Relaxed structures from a DFT study of an O vacancy holding one H in amorphous In-Ga-Zn oxide (In:Ga:Zn = 4:1:1)

They can include metastable forms and reference structures, such as a clean host or a free molecule. Learned potentials proposed many of the starting structures, and made any amorphous part.

A periodic cell (Ga12HIn48O101Zn12, charge +1), relaxed in r2SCAN:
174
Lattice="13.0452 0 0 0 13.0452 0 0 0 13.0452" pbc="T T T"
O 3.226 8.381 0.138
H 7.735 5.52 0.21
O 10.133 5.388 0.321
Ga 2.588 12.635 0.343
O 5.31 6.053 0.46
O 7.665 8.045 0.463
O 0.808 9.647 0.549
In 12.655 11.455 0.528
O 7.278 3.163 0.566
O 12.566 4.141 0.625
O 0.335 6.844 0.601
O 6.032 9.953 0.745
O 8.57 11.112 0.717
In 6.587 12.075 0.796
O 2.52 1.392 0.918
O 10.93 8.273 1.082
In 4.069 10.069 1.291
O 2.282 4.339 1.436
Zn 10.836 0.539 1.519
O 12.6 1.513 1.503
In 4.335 4.457 1.495
In 8.725 4.356 1.553
In 11.569 6.266 1.61
O 4.509 12.189 1.59
O 7.574 0.703 1.706
Zn 6.475 6.908 1.801
In 1.615 8.075 1.867
O 1.618 12.088 1.937
In 8.022 9.58 1.975
Ga 12.313 3.249 2.235
Ga 6.574 2.105 2.429
O 10.46 3.389 2.389
O 4.842 2.711 2.515
O 11.872 11.223 2.477
In 1.358 1.018 2.708
O 7.889 5.818 2.737
O 2.989 9.467 2.929
O 12.784 5.176 3.027
O 2.345 6.527 2.996
In 11.336 9.165 2.985
Ga 1.585 4.77 3.111
Zn 1.077 10.699 3.112
O 7.022 11.221 3.134
O 10.134 0.632 3.239
O 5.198 5.553 3.192
O 6.895 8.27 3.198
O 7.729 3.327 3.311
O 0.311 8.876 3.389
O 0.687 2.91 3.466
O 10.761 6.947 3.453
In 4.552 12.788 3.514
O 9.34 9.297 3.613
In 8.205 12.87 3.728
O 6.198 0.884 3.997
Ga 6.69 4.812 4.088
In 8.741 7.153 4.098
O 0.154 0.252 4.341
O 3.007 0.934 4.281
In 9.701 2.804 4.261
In 11.408 12.271 4.355
Zn 3.912 2.85 4.521
In 3.773 6.478 4.485
In 6.167 9.741 4.486
O 2.71 4.445 4.567
O 4.497 11.085 4.712
In 11.917 5.789 4.833
Ga 3.199 9.615 4.915
O 4.697 8.3 5.115
O 11.591 10.23 5.112
O 1.653 10.847 5.051
Zn 13.003 2.375 5.246
O 10.191 4.665 5.237
O 8.438 1.444 5.306
O 5.735 3.577 5.257
O 7.209 6.114 5.315
O 9.473 12.009 5.284
O 11.125 2.113 5.676
O 2.191 8.15 5.661
In 0.317 9.178 5.717
In 9.562 9.945 5.702
In 1.703 12.876 5.709
In 6.517 1.658 5.982
O 12.226 7.458 5.992
O 13.036 4.394 6.097
O 9.196 7.846 6.066
O 7.433 10.057 6.119
O 6.089 12.701 6.628
O 0.942 1.515 6.7
O 3.524 2.932 6.737
In 2.003 4.402 6.701
O 3.79 5.807 6.669
Zn 4.468 11.77 6.677
In 9.754 0.898 6.877
O 3.736 9.993 6.984
In 10.964 3.85 7.089
In 7.413 7.16 7.071
In 5.227 4.287 7.226
Ga 7.355 11.522 7.239
O 11.601 12.897 7.203
In 3.693 7.857 7.271
In 10.799 7.557 7.452
O 2.887 12.633 7.478
O 6.414 2.622 7.811
O 9.302 2.779 7.843
O 0.21 10.222 7.791
O 10.216 9.598 7.965
O 8.613 12.633 7.98
Ga 12.76 1.083 8.114
Zn 2.898 1.622 8.055
O 10.192 5.614 8.086
O 5.619 7.811 8.246
O 6.842 5.368 8.26
O 12.12 2.783 8.508
In 2.47 10.608 8.485
In 11.417 11.316 8.589
O 2.319 8.156 8.83
O 1.85 4.644 8.901
O 12.417 7.24 8.866
O 8.208 7.774 8.916
O 7.245 10.527 8.873
O 1.332 1.419 9.248
In 8.38 4.082 9.175
Zn 0.274 8.977 9.237
Zn 5.584 9.51 9.286
O 4.138 2.65 9.423
Ga 8.805 9.477 9.41
Ga 5.858 2.04 9.464
O 6.077 0.273 9.741
Ga 6.527 6.765 9.717
O 4.19 10.695 9.744
In 1.296 6.517 9.767
O 12.239 12.926 9.752
In 11.089 5.949 9.946
In 0.432 3.251 10.006
O 9.751 11.146 10.039
In 7.935 12.359 9.998
O 1.385 10.865 10.23
O 5.104 5.664 10.548
O 7.017 3.021 10.616
O 9.963 4.259 10.575
In 1.259 12.901 10.574
In 3.473 4.138 10.674
O 7.761 5.896 10.849
O 12.789 5.103 10.933
O 0.738 8.231 11.001
O 5.834 8.307 11.009
In 4.816 12.187 11.068
Zn 11.041 0.624 11.212
O 9.001 0.666 11.224
O 10.743 7.373 11.349
O 8.596 9.181 11.318
O 2.568 5.97 11.442
O 3.192 0.395 11.505
O 12.184 2.18 11.548
O 6.713 11.272 11.604
O 1.738 3.257 11.693
In 2.037 9.65 11.847
In 4.322 7.096 11.974
O 11.781 10.315 11.982
In 6.464 4.663 12.07
In 11.188 3.91 12.151
Ga 6.9 9.394 12.163
In 9.834 10.883 12.167
In 7.541 1.622 12.272
In 8.95 7.008 12.262
O 4.583 3.607 12.484
In 12.248 8.361 12.468
O 5.739 0.635 12.59
O 3.353 11.084 12.615
O 0.816 12.826 12.565
Zn 4.064 1.773 12.744
In 1.21 5.071 12.814
Zn 0.697 1.863 12.886
O 10.93 12.679 12.933

A periodic cell (Ga12HIn48O101Zn12, charge +1), relaxed in HSE06:
174
Lattice="13.0452 0 0 0 13.0452 0 0 0 13.0452" pbc="T T T"
O 3.235 8.394 0.123
H 7.7 5.602 0.25
Zn 4.33 1.815 0.251
O 10.127 5.394 0.335
Ga 2.549 12.679 0.25
O 7.539 3.186 0.362
O 5.303 6.102 0.492
O 7.716 8.086 0.456
In 12.637 11.448 0.511
O 12.546 4.169 0.638
O 0.357 6.841 0.615
O 0.801 9.649 0.55
O 6.041 9.963 0.744
O 8.568 11.087 0.677
In 6.632 12.082 0.802
O 2.514 1.387 0.932
O 10.982 8.252 1.099
In 4.08 10.106 1.281
Zn 10.829 0.559 1.505
O 12.596 1.531 1.486
O 2.302 4.346 1.455
In 4.347 4.523 1.512
In 8.749 4.355 1.569
In 11.585 6.257 1.608
O 4.585 12.2 1.612
Zn 6.558 6.935 1.741
O 7.637 0.663 1.772
In 1.633 8.082 1.864
O 1.643 12.101 1.91
In 8.044 9.593 1.981
O 4.964 2.596 2.068
Ga 12.312 3.253 2.238
O 10.462 3.385 2.423
Ga 6.626 2.027 2.477
O 11.902 11.198 2.468
In 1.326 1 2.693
O 7.864 5.786 2.751
O 2.999 9.479 2.903
O 12.787 5.172 3.04
O 2.357 6.53 2.993
In 11.36 9.143 2.981
Ga 1.581 4.781 3.118
Zn 1.074 10.708 3.082
O 10.161 0.61 3.244
O 5.143 5.475 3.243
O 6.929 8.262 3.198
O 7.069 11.191 3.154
O 7.704 3.314 3.309
O 10.734 6.904 3.44
O 0.327 8.867 3.383
O 0.672 2.888 3.472
In 4.519 12.786 3.522
O 9.372 9.273 3.592
In 8.237 12.84 3.737
O 6.158 0.881 4
Ga 6.657 4.784 4.097
In 8.726 7.131 4.094
O 0.153 0.214 4.329
O 3 0.949 4.314
In 9.703 2.79 4.275
In 11.409 12.241 4.329
In 3.753 6.484 4.497
In 6.17 9.73 4.471
O 2.635 4.473 4.621
O 4.502 11.08 4.7
Zn 3.694 2.808 4.829
In 11.883 5.772 4.827
Ga 3.199 9.612 4.894
O 1.657 10.84 5.032
O 4.69 8.306 5.082
O 11.596 10.213 5.101
O 5.637 3.52 5.235
O 10.177 4.645 5.245
O 8.429 1.425 5.294
Zn 12.993 2.381 5.271
O 7.192 6.071 5.33
O 9.49 11.98 5.266
O 11.107 2.116 5.694
O 2.197 8.152 5.659
In 0.325 9.171 5.699
In 9.563 9.921 5.672
In 1.666 12.847 5.718
In 6.508 1.638 5.961
O 12.229 7.45 5.962
O 12.997 4.399 6.107
O 9.182 7.826 6.053
O 7.443 10.065 6.083
O 6.078 12.695 6.627
O 0.903 1.463 6.71
O 3.783 5.827 6.673
Zn 4.456 11.767 6.667
O 3.418 3.003 6.817
In 1.934 4.514 6.758
In 9.738 0.922 6.894
O 3.72 9.99 6.978
In 10.946 3.855 7.101
In 7.422 7.121 7.079
In 5.207 4.301 7.211
Ga 7.359 11.517 7.205
O 11.553 12.91 7.235
In 3.692 7.873 7.276
In 10.823 7.565 7.426
O 2.872 12.635 7.467
O 6.326 2.606 7.756
O 9.269 2.808 7.839
O 0.207 10.229 7.78
O 10.215 9.582 7.935
O 8.581 12.651 7.954
Ga 12.73 1.079 8.139
Zn 2.842 1.634 8.093
O 10.22 5.642 8.077
O 5.612 7.806 8.243
O 6.827 5.355 8.26
O 12.099 2.783 8.512
In 2.505 10.628 8.497
In 11.421 11.3 8.563
O 2.327 8.142 8.837
O 7.256 10.525 8.84
O 1.759 4.681 8.891
O 12.426 7.26 8.861
O 8.186 7.769 8.907
In 8.393 4.12 9.188
Zn 0.324 8.97 9.221
O 1.293 1.435 9.275
Zn 5.597 9.512 9.302
Ga 5.832 2.067 9.433
O 4.117 2.68 9.429
Ga 8.804 9.467 9.383
Ga 6.51 6.764 9.726
O 4.235 10.758 9.704
O 12.253 12.897 9.746
O 6.108 0.33 9.805
In 1.313 6.52 9.809
In 11.108 5.983 9.935
In 0.405 3.275 10.007
O 9.761 11.126 10
In 7.928 12.33 9.961
O 1.408 10.838 10.226
O 7.01 3.053 10.542
O 9.984 4.303 10.553
O 5.116 5.667 10.585
In 1.262 12.878 10.557
In 3.501 4.061 10.799
O 7.768 5.903 10.844
O 12.775 5.121 10.945
O 0.751 8.227 11.017
O 5.835 8.314 11.019
In 4.812 12.234 11.075
O 9.014 0.622 11.161
Zn 11.055 0.623 11.205
O 8.591 9.196 11.29
O 10.747 7.365 11.37
O 3.147 0.339 11.488
O 12.145 2.214 11.547
O 2.586 5.931 11.462
O 6.699 11.281 11.579
O 1.696 3.278 11.701
In 2.032 9.652 11.871
In 4.327 7.093 11.982
O 11.763 10.297 12.003
In 7.55 1.632 12.114
In 11.181 3.951 12.144
In 6.504 4.672 12.083
In 9.829 10.887 12.127
In 8.949 7.007 12.25
Ga 6.909 9.42 12.158
O 4.652 3.619 12.517
In 12.257 8.354 12.472
O 0.765 12.841 12.543
O 5.803 0.64 12.628
O 3.338 11.087 12.637
In 1.208 5.071 12.835
Zn 0.687 1.875 12.862
O 10.917 12.671 12.929
